Relaxed crystal structures

Li2MnWO6 (R3), relaxed in r2SCAN+U:
{"group": "R3", "cell": {"a": 4.985, "c": 13.169}, "sites": [["Li", "3a", 0, 0, 0], ["Li", "3a", 0, 0, 0.5062], ["Mn", "3a", 0, 0, 0.2193], ["W", "3a", 0, 0, 0.7198], ["O", "9b", 0.0511, 0.337, 0.2941], ["O", "9b", 0.0514, 0.7108, 0.7948]]}

Li2TiWO6 (R3), no spin, relaxed in r2SCAN+U:
{"group": "R3", "cell": {"a": 5.052, "c": 13.557}, "sites": [["Li", "3a", 0, 0, 0], ["Li", "3a", 0, 0, 0.5059], ["Ti", "3a", 0, 0, 0.2232], ["W", "3a", 0, 0, 0.7186], ["O", "9b", 0.052, 0.346, 0.2867], ["O", "9b", 0.0461, 0.7104, 0.7846]]}

Li2MnWO6 (R3), relaxed in r2SCANh:
{"group": "R3", "cell": {"a": 4.968, "c": 13.118}, "sites": [["Li", "3a", 0, 0, 0], ["Li", "3a", 0, 0, 0.5074], ["Mn", "3a", 0, 0, 0.2203], ["W", "3a", 0, 0, 0.7209], ["O", "9b", 0.0525, 0.3359, 0.2943], ["O", "9b", 0.0534, 0.7129, 0.7954]]}
